Relaxed structures from a DFT study of these cases:
- interstitial P in Cu (Fm-3m)
- a neutral Cu vacancy in Cu (Fm-3m)
- P trapped at a vacancy in Cu (Fm-3m)
- P migration by the interstitial mechanism in Cu (Fm-3m)

They can include metastable forms, forms that only their symmetry keeps from distorting, and reference structures, such as a clean host or a free molecule. Many lattices were held, and may come from another functional. Learned potentials proposed many of the starting structures, and made any amorphous part.

A supercell (108 Cu and 1 P atoms), relaxed in r2SCAN:
109
Lattice="0 0 10.7382 10.7382 0 0 0 10.7382 0" pbc="T T T"
Cu 3.588 0.051 0.052
Cu 3.592 3.522 0.053
P 2.418 1.784 1.786
Cu 4.478 1.788 1.785
Cu 7.116 1.791 1.791
Cu 10.714 1.79 1.791
Cu 8.942 3.585 1.791
Cu 1.656 3.809 1.791
Cu 5.534 3.798 1.791
Cu 3.598 5.404 1.791
Cu 7.235 5.44 1.792
Cu 10.676 5.435 1.792
Cu 1.786 7.161 1.793
Cu 5.394 7.16 1.791
Cu 8.953 7.158 1.792
Cu 3.599 8.914 1.791
Cu 7.234 8.873 1.792
Cu 10.673 8.876 1.793
Cu 1.654 10.5 1.795
Cu 5.536 10.518 1.79
Cu 8.941 10.726 1.792
Cu 3.592 0.053 3.521
Cu 3.593 3.518 3.518
Cu 8.942 1.79 3.586
Cu 7.193 3.619 3.62
Cu 10.695 3.619 3.62
Cu 1.792 5.401 3.616
Cu 5.375 5.395 3.611
Cu 8.946 5.395 3.61
Cu 3.586 7.159 3.592
Cu 7.163 7.16 3.613
Cu 10.731 7.159 3.613
Cu 1.791 8.916 3.621
Cu 5.375 8.923 3.612
Cu 8.945 8.925 3.61
Cu 7.192 10.701 3.62
Cu 10.695 10.699 3.621
Cu 1.656 1.79 3.81
Cu 5.533 1.79 3.797
Cu 3.597 1.79 5.404
Cu 7.233 1.791 5.441
Cu 10.676 1.79 5.436
Cu 1.792 3.615 5.402
Cu 5.375 3.609 5.397
Cu 8.946 3.608 5.396
Cu 0 5.391 5.392
Cu 3.581 5.353 5.355
Cu 7.159 5.392 5.394
Cu 1.802 7.158 5.388
Cu 5.36 7.159 5.388
Cu 8.947 7.162 5.395
Cu 0.001 8.93 5.393
Cu 7.158 8.929 5.394
Cu 3.581 8.955 5.357
Cu 1.793 10.703 5.403
Cu 5.372 10.707 5.398
Cu 8.945 10.709 5.397
Cu 1.786 1.791 7.162
Cu 5.393 1.791 7.161
Cu 8.953 1.791 7.158
Cu 3.585 3.59 7.16
Cu 7.164 3.612 7.161
Cu 10.731 3.611 7.16
Cu 1.802 5.386 7.159
Cu 5.36 5.387 7.16
Cu 8.947 5.394 7.162
Cu 0.008 7.161 7.162
Cu 3.58 7.158 7.159
Cu 7.152 7.161 7.162
Cu 1.802 8.932 7.16
Cu 5.359 8.931 7.161
Cu 8.947 8.929 7.163
Cu 3.585 10.722 7.161
Cu 7.162 10.707 7.162
Cu 10.732 10.708 7.161
Cu 3.597 1.791 8.917
Cu 7.235 1.791 8.873
Cu 10.673 1.791 8.877
Cu 1.79 3.619 8.918
Cu 5.375 3.611 8.924
Cu 8.946 3.609 8.926
Cu 0.001 5.392 8.93
Cu 7.159 5.393 8.929
Cu 1.801 7.159 8.933
Cu 5.36 7.159 8.932
Cu 8.947 7.162 8.93
Cu 0.002 8.93 8.931
Cu 7.158 8.929 8.93
Cu 1.792 10.701 8.918
Cu 5.372 10.706 8.925
Cu 8.946 10.71 8.927
Cu 3.58 5.356 8.956
Cu 3.579 8.954 8.955
Cu 1.653 1.793 10.503
Cu 5.537 1.791 10.518
Cu 8.942 1.791 10.727
Cu 7.193 3.62 10.701
Cu 10.695 3.62 10.701
Cu 1.793 5.402 10.704
Cu 5.373 5.397 10.707
Cu 8.946 5.396 10.71
Cu 3.585 7.159 10.723
Cu 7.163 7.16 10.708
Cu 10.732 7.161 10.709
Cu 1.792 8.917 10.703
Cu 5.372 8.924 10.707
Cu 8.946 8.926 10.711
Cu 7.193 10.701 10.701
Cu 10.696 10.7 10.703

A supercell (108 Cu and 1 P atoms), relaxed in r2SCAN:
109
Lattice="0 0 10.7382 10.7382 0 0 0 10.7382 0" pbc="T T T"
Cu 0.055 0.057 0.063
P 1.487 1.501 1.566
Cu 3.689 1.803 1.805
Cu 7.175 1.795 1.795
Cu 5.389 3.597 1.789
Cu 1.807 3.696 1.803
Cu 8.815 3.722 1.792
Cu 3.599 5.393 1.789
Cu 7.117 5.404 1.788
Cu 10.714 5.387 1.789
Cu 5.403 7.12 1.787
Cu 8.915 7.136 1.786
Cu 1.795 7.176 1.795
Cu 3.72 8.818 1.791
Cu 7.133 8.915 1.786
Cu 10.664 8.864 1.792
Cu 5.385 10.714 1.788
Cu 8.861 10.66 1.792
Cu 10.203 1.895 1.875
Cu 1.899 10.215 1.874
Cu 5.389 1.787 3.599
Cu 3.601 3.602 3.602
Cu 7.13 3.609 3.612
Cu 10.697 3.606 3.608
Cu 1.786 5.39 3.599
Cu 5.374 5.377 3.596
Cu 8.925 5.392 3.604
Cu 3.607 7.134 3.612
Cu 10.709 7.14 3.6
Cu 7.157 7.158 3.598
Cu 5.391 8.925 3.604
Cu 8.932 8.933 3.588
Cu 3.607 10.697 3.612
Cu 7.137 10.709 3.601
Cu 10.73 10.732 3.556
Cu 1.816 1.815 3.731
Cu 8.821 1.792 3.717
Cu 1.79 8.827 3.714
Cu 3.607 1.788 5.401
Cu 7.118 1.786 5.406
Cu 10.712 1.789 5.393
Cu 1.788 3.608 5.4
Cu 5.374 3.594 5.38
Cu 8.925 3.6 5.394
Cu 3.592 5.377 5.38
Cu 7.157 5.387 5.388
Cu 10.716 5.377 5.38
Cu 1.784 7.121 5.404
Cu 5.385 7.157 5.388
Cu 8.936 7.164 5.386
Cu 3.598 8.925 5.395
Cu 7.164 8.936 5.386
Cu 10.714 8.94 5.378
Cu 1.788 10.713 5.393
Cu 5.377 10.716 5.382
Cu 8.939 10.714 5.378
Cu 5.398 1.786 7.13
Cu 8.918 1.784 7.143
Cu 3.607 3.609 7.141
Cu 10.709 3.598 7.145
Cu 1.784 5.399 7.13
Cu 1.783 8.919 7.143
Cu 3.597 10.709 7.145
Cu 1.796 1.796 7.172
Cu 7.156 3.594 7.158
Cu 5.385 5.386 7.158
Cu 8.935 5.385 7.163
Cu 3.592 7.157 7.158
Cu 7.166 7.165 7.164
Cu 10.716 7.165 7.163
Cu 5.385 8.935 7.163
Cu 8.942 8.943 7.167
Cu 7.164 10.716 7.164
Cu 10.718 10.719 7.15
Cu 3.701 1.792 8.838
Cu 1.79 3.701 8.839
Cu 7.131 1.784 8.916
Cu 10.677 1.794 8.875
Cu 5.39 3.6 8.926
Cu 8.928 3.588 8.929
Cu 3.598 5.391 8.926
Cu 7.162 5.386 8.934
Cu 10.712 5.377 8.937
Cu 1.782 7.134 8.917
Cu 5.385 7.162 8.933
Cu 8.942 7.168 8.94
Cu 3.587 8.929 8.928
Cu 7.167 8.941 8.939
Cu 1.793 10.677 8.874
Cu 5.377 10.713 8.935
Cu 10.726 8.954 8.952
Cu 8.952 10.727 8.952
Cu 1.891 1.888 10.281
Cu 5.384 1.787 10.717
Cu 8.859 1.793 10.654
Cu 3.614 3.615 10.701
Cu 7.136 3.6 10.708
Cu 10.715 3.57 10.723
Cu 1.786 5.386 10.716
Cu 5.379 5.381 10.715
Cu 8.933 5.381 10.712
Cu 3.599 7.138 10.707
Cu 10.715 7.146 10.716
Cu 7.163 7.164 10.715
Cu 1.792 8.861 10.657
Cu 5.38 8.934 10.71
Cu 8.95 8.95 10.726
Cu 3.57 10.714 10.719
Cu 7.144 10.716 10.716

A supercell (107 Cu and 1 P atoms), relaxed in r2SCAN:
108
Lattice="0 0 10.7382 10.7382 0 0 0 10.7382 0" pbc="T T T"
Cu 7.128 -0.001 0
Cu 1.79 1.789 0
Cu 5.369 1.802 0
Cu 8.948 1.79 -0.001
Cu 0 3.608 0
Cu 3.576 3.576 0
Cu 7.161 3.577 0
Cu 1.802 5.368 0
Cu 5.369 5.368 0
Cu 8.936 5.368 0
Cu 0 7.126 0
Cu 3.578 7.16 0
Cu 7.16 7.159 0
Cu 5.369 8.935 0
Cu 8.946 8.945 0.001
P 0 10.735 0
Cu 3.61 10.737 -0.001
Cu 5.369 -0.001 1.802
Cu -0.001 1.789 1.792
Cu 3.576 1.792 1.792
Cu 7.162 1.792 1.792
Cu 1.791 3.575 1.792
Cu 5.369 3.58 1.793
Cu 8.947 3.576 1.792
Cu 0 5.368 1.803
Cu 3.58 5.368 1.793
Cu 7.158 5.368 1.793
Cu 1.793 7.161 1.792
Cu 5.369 7.157 1.793
Cu 8.945 7.16 1.793
Cu 0.001 8.945 1.791
Cu 3.577 8.945 1.792
Cu 7.161 8.945 1.792
Cu 1.792 10.737 1.79
Cu 8.947 10.737 1.791
Cu 3.578 -0.001 3.577
Cu 7.161 -0.001 3.577
Cu 1.792 1.791 3.576
Cu 5.369 1.793 3.58
Cu 8.946 1.792 3.577
Cu 0 3.576 3.577
Cu 3.581 3.58 3.58
Cu 7.158 3.58 3.581
Cu 1.793 5.368 3.58
Cu 5.369 5.368 3.581
Cu 8.945 5.368 3.581
Cu 0 7.16 3.577
Cu 3.581 7.157 3.581
Cu 7.157 7.157 3.581
Cu 1.793 8.945 3.576
Cu 5.369 8.945 3.581
Cu 8.946 8.945 3.576
Cu 0 10.737 3.61
Cu 1.803 -0.001 5.369
Cu 5.369 0 5.369
Cu 8.936 -0.001 5.369
Cu 0 1.802 5.369
Cu 3.581 1.793 5.369
Cu 7.157 1.793 5.369
Cu 1.793 3.58 5.369
Cu 5.369 3.581 5.369
Cu 8.945 3.58 5.369
Cu 0 5.368 5.369
Cu 3.581 5.368 5.369
Cu 7.157 5.368 5.369
Cu 1.793 7.157 5.369
Cu 5.369 7.157 5.369
Cu 8.945 7.157 5.369
Cu 0 8.935 5.369
Cu 3.581 8.945 5.369
Cu 7.158 8.945 5.369
Cu 0 10.737 7.127
Cu 3.578 -0.001 7.16
Cu 7.161 -0.001 7.161
Cu 1.792 1.792 7.161
Cu 5.369 1.793 7.158
Cu 8.946 1.791 7.162
Cu 0 3.576 7.161
Cu 3.58 3.58 7.158
Cu 7.157 3.58 7.158
Cu 1.793 5.368 7.158
Cu 5.369 5.368 7.157
Cu 8.945 5.368 7.158
Cu 0 7.16 7.16
Cu 3.581 7.157 7.157
Cu 7.157 7.157 7.157
Cu 1.792 8.945 7.161
Cu 5.369 8.945 7.157
Cu 8.946 8.946 7.161
Cu 5.369 -0.001 8.935
Cu 0.001 1.789 8.946
Cu 3.576 1.792 8.946
Cu 7.162 1.792 8.946
Cu 1.792 3.575 8.946
Cu 5.369 3.58 8.946
Cu 8.947 3.576 8.946
Cu 0 5.368 8.935
Cu 3.58 5.368 8.945
Cu 7.158 5.368 8.945
Cu 1.792 7.161 8.945
Cu 5.369 7.157 8.945
Cu 8.945 7.16 8.946
Cu 3.577 8.945 8.945
Cu 7.162 8.945 8.946
Cu 10.737 8.945 8.947
Cu 1.791 10.736 8.946
Cu 8.947 10.737 8.948
Cu 1.792 8.945 10.737
